Relaxed structures: Fm-3m TiN(100) on P-6m2 WC(10-10)

8 cells of TiN(100) on 9 of WC(10-10), with [010] along [0001]; the film is strained by +2.9% and +0.4% in the plane and −0.4% along its normal. The learned potential PET-MAD placed the film on the substrate, for up to three pairs of terminations. DFT then relaxed up to 6 Å on each side of the interface, with the rest of the substrate held and the rest of the film rigid, and the same atoms of each slab alone.

The interface (45 C, 48 N, 48 Ti and 45 W atoms), relaxed in r2SCAN+rVV10:
186
Lattice="8.4986 0 0 0 8.7147 0 0 0 38.4" pbc="T T F"
W 2.83 0 7.431
W 5.663 0 7.431
W 8.496 0 7.431
W 2.83 2.904 7.431
W 5.663 2.904 7.431
W 8.496 2.904 7.431
W 2.83 5.809 7.431
W 5.663 5.809 7.431
W 8.496 5.809 7.431
C 1.413 1.452 8.158
C 4.246 1.452 8.158
C 7.079 1.452 8.158
C 1.413 4.357 8.158
C 4.246 4.357 8.158
C 7.079 4.357 8.158
C 1.413 7.262 8.158
C 4.246 7.262 8.158
C 7.079 7.262 8.158
W 2.831 1.452 9.863
W 5.664 1.452 9.863
W 8.497 1.452 9.863
W 2.831 4.357 9.863
W 5.664 4.357 9.863
W 8.497 4.357 9.863
W 2.831 7.262 9.863
W 5.664 7.262 9.863
W 8.497 7.262 9.863
C 1.411 0 10.719
C 4.244 0 10.719
C 7.077 0 10.719
C 1.411 2.905 10.719
C 4.244 2.905 10.719
C 7.077 2.905 10.719
C 1.411 5.81 10.719
C 4.244 5.81 10.719
C 7.077 5.81 10.719
W 0 0 12.393
W 2.833 0 12.393
W 5.666 0 12.393
W 0 2.905 12.393
W 2.833 2.905 12.393
W 5.666 2.905 12.393
W 0 5.81 12.393
W 2.833 5.81 12.393
W 5.666 5.81 12.393
C 1.416 1.452 13.231
C 4.249 1.452 13.231
C 7.082 1.452 13.231
C 1.416 4.357 13.231
C 4.249 4.357 13.231
C 7.082 4.357 13.231
C 1.416 7.262 13.231
C 4.249 7.262 13.231
C 7.082 7.262 13.231
W 2.835 1.452 14.909
W 5.666 1.452 14.911
W 8.497 1.452 14.909
W 2.834 4.361 14.91
W 5.666 4.356 14.909
W 8.497 4.361 14.909
W 2.834 7.259 14.91
W 5.666 7.263 14.909
W 8.497 7.259 14.91
C 1.416 2.91 15.737
C 7.083 2.907 15.75
C 1.417 5.81 15.747
C 4.246 5.81 15.745
C 7.086 5.81 15.745
C 1.416 8.71 15.738
C 4.249 2.907 15.75
C 4.248 8.713 15.751
C 7.083 8.712 15.75
W 0.003 2.907 17.418
W 2.83 2.907 17.418
W 5.666 2.909 17.443
W 2.843 5.81 17.438
W 5.666 5.809 17.393
W 8.49 5.81 17.439
W 0.003 8.712 17.419
W 2.83 8.712 17.42
W 5.666 8.709 17.443
C 1.413 1.455 17.974
C 4.224 1.452 18.184
C 7.105 1.452 18.184
C 1.417 4.331 18.186
C 4.289 4.397 18.209
C 7.044 4.396 18.21
C 4.29 7.221 18.207
C 7.043 7.222 18.207
C 1.417 7.289 18.186
Ti 5.671 3.747 20.173
Ti 3.629 5.798 20.21
Ti 7.712 5.798 20.212
Ti 5.671 7.854 20.173
Ti 3.596 1.444 20.266
Ti 7.748 1.444 20.256
Ti 1.421 3.661 20.271
Ti 1.421 7.936 20.278
N 5.67 5.801 20.436
N 5.671 1.44 20.514
N 3.51 3.572 20.485
N 7.831 3.572 20.484
N 1.422 5.8 20.512
N 3.511 8.026 20.486
N 7.831 8.026 20.485
N 1.425 1.438 20.567
Ti 5.672 1.442 22.446
Ti 1.421 5.798 22.441
Ti 1.422 1.442 22.484
N 3.555 1.442 22.498
N 7.788 1.442 22.498
N 1.422 3.634 22.497
Ti 3.55 3.617 22.476
N 5.671 3.625 22.463
Ti 7.791 3.615 22.476
N 3.548 5.799 22.464
Ti 5.671 5.799 22.518
N 7.794 5.799 22.463
N 1.422 7.964 22.498
Ti 3.552 7.981 22.475
N 5.671 7.973 22.465
Ti 7.79 7.983 22.475
N 1.422 1.442 24.643
Ti 3.557 1.442 24.623
N 5.671 1.442 24.634
Ti 7.785 1.441 24.624
Ti 1.422 3.612 24.621
N 3.549 3.621 24.627
Ti 5.671 3.642 24.619
N 7.793 3.621 24.627
N 1.422 5.799 24.639
Ti 3.54 5.799 24.619
N 5.671 5.799 24.62
Ti 7.802 5.8 24.619
Ti 1.422 7.986 24.62
N 3.549 7.977 24.627
Ti 5.671 7.956 24.619
N 7.793 7.977 24.627
Ti 1.421 1.442 26.74
N 3.548 1.441 26.713
Ti 5.67 1.442 26.74
N 7.797 1.441 26.713
N 1.423 3.62 26.713
Ti 3.546 3.62 26.74
N 5.672 3.62 26.713
Ti 7.795 3.62 26.74
Ti 1.421 5.799 26.74
N 3.548 5.798 26.713
Ti 5.67 5.799 26.74
N 7.797 5.798 26.713
N 1.423 7.977 26.713
Ti 3.546 7.978 26.74
N 5.672 7.977 26.713
Ti 7.795 7.978 26.74
N 1.423 1.44 28.831
Ti 3.546 1.44 28.811
N 5.672 1.44 28.831
Ti 7.795 1.44 28.811
Ti 1.421 3.619 28.811
N 3.547 3.618 28.831
Ti 5.67 3.619 28.811
N 7.797 3.618 28.831
N 1.423 5.797 28.831
Ti 3.546 5.797 28.811
N 5.672 5.797 28.831
Ti 7.795 5.797 28.811
Ti 1.421 7.976 28.811
N 3.547 7.976 28.831
Ti 5.67 7.976 28.811
N 7.797 7.976 28.831
Ti 1.423 1.439 30.796
Ti 5.673 1.439 30.796
Ti 3.548 3.617 30.796
Ti 7.797 3.617 30.796
Ti 1.423 5.796 30.796
Ti 5.673 5.796 30.796
Ti 3.548 7.975 30.796
Ti 7.797 7.975 30.796
N 3.549 1.442 30.962
N 7.798 1.442 30.962
N 1.424 3.621 30.962
N 5.673 3.621 30.962
N 3.549 5.799 30.962
N 7.798 5.799 30.962
N 1.424 7.978 30.962
N 5.673 7.978 30.962

The strained slab of Fm-3m TiN(100) alone (48 N and 48 Ti atoms), relaxed in r2SCAN+rVV10:
96
Lattice="8.4986 0 0 0 8.7147 0 0 0 24" pbc="T T F"
N 1.423 1.44 6.716
N 5.672 1.44 6.716
N 3.547 3.619 6.716
N 7.797 3.619 6.716
N 1.423 5.798 6.716
N 5.672 5.798 6.716
N 3.547 7.976 6.716
N 7.796 7.976 6.716
Ti 3.548 1.44 6.871
Ti 7.796 1.44 6.871
Ti 1.422 3.619 6.871
Ti 5.672 3.62 6.871
Ti 3.547 5.797 6.871
Ti 7.797 5.797 6.871
Ti 1.422 7.976 6.871
Ti 5.672 7.974 6.871
N 3.547 1.44 8.838
N 7.796 1.44 8.838
N 1.423 3.619 8.838
N 5.672 3.619 8.838
N 3.547 5.798 8.838
N 7.797 5.798 8.838
N 1.423 7.976 8.838
N 5.672 7.976 8.838
Ti 1.423 1.439 8.884
Ti 5.672 1.441 8.884
Ti 3.548 3.618 8.884
Ti 7.796 3.619 8.884
Ti 1.422 5.799 8.884
Ti 5.672 5.797 8.884
Ti 3.547 7.978 8.884
Ti 7.797 7.977 8.884
Ti 3.547 1.44 10.93
Ti 7.796 1.441 10.93
Ti 1.423 3.619 10.931
Ti 5.672 3.62 10.931
Ti 3.547 5.798 10.931
Ti 7.797 5.797 10.931
Ti 1.423 7.976 10.931
Ti 5.672 7.976 10.931
N 1.423 1.44 10.978
N 5.672 1.44 10.978
N 3.547 3.619 10.978
N 7.797 3.619 10.978
N 1.423 5.798 10.978
N 5.672 5.798 10.977
N 3.547 7.976 10.978
N 7.797 7.977 10.978
N 3.548 1.441 13.039
N 7.798 1.441 13.039
N 1.424 3.619 13.039
N 5.673 3.619 13.039
N 3.548 5.798 13.039
N 7.798 5.798 13.039
N 1.424 7.977 13.039
N 5.673 7.977 13.039
Ti 1.422 1.442 13.065
Ti 5.671 1.442 13.065
Ti 3.546 3.62 13.065
Ti 7.796 3.62 13.065
Ti 1.422 5.799 13.065
Ti 5.671 5.799 13.065
Ti 3.546 7.978 13.065
Ti 7.796 7.978 13.065
Ti 3.546 1.44 15.136
Ti 7.796 1.44 15.136
Ti 1.422 3.619 15.136
Ti 5.671 3.619 15.136
Ti 3.546 5.797 15.136
Ti 7.796 5.797 15.136
Ti 1.422 7.976 15.136
Ti 5.671 7.976 15.136
N 1.423 1.44 15.156
N 5.673 1.44 15.156
N 3.548 3.618 15.156
N 7.797 3.618 15.156
N 1.423 5.797 15.156
N 5.673 5.797 15.156
N 3.548 7.976 15.156
N 7.797 7.976 15.156
Ti 1.424 1.438 17.121
Ti 5.673 1.438 17.121
Ti 3.549 3.617 17.121
Ti 7.798 3.617 17.121
Ti 1.424 5.796 17.121
Ti 5.673 5.796 17.121
Ti 3.549 7.974 17.121
Ti 7.798 7.974 17.121
N 3.549 1.442 17.287
N 7.799 1.442 17.287
N 1.425 3.62 17.287
N 5.674 3.62 17.287
N 3.549 5.799 17.287
N 7.799 5.799 17.287
N 1.425 7.978 17.287
N 5.674 7.978 17.287
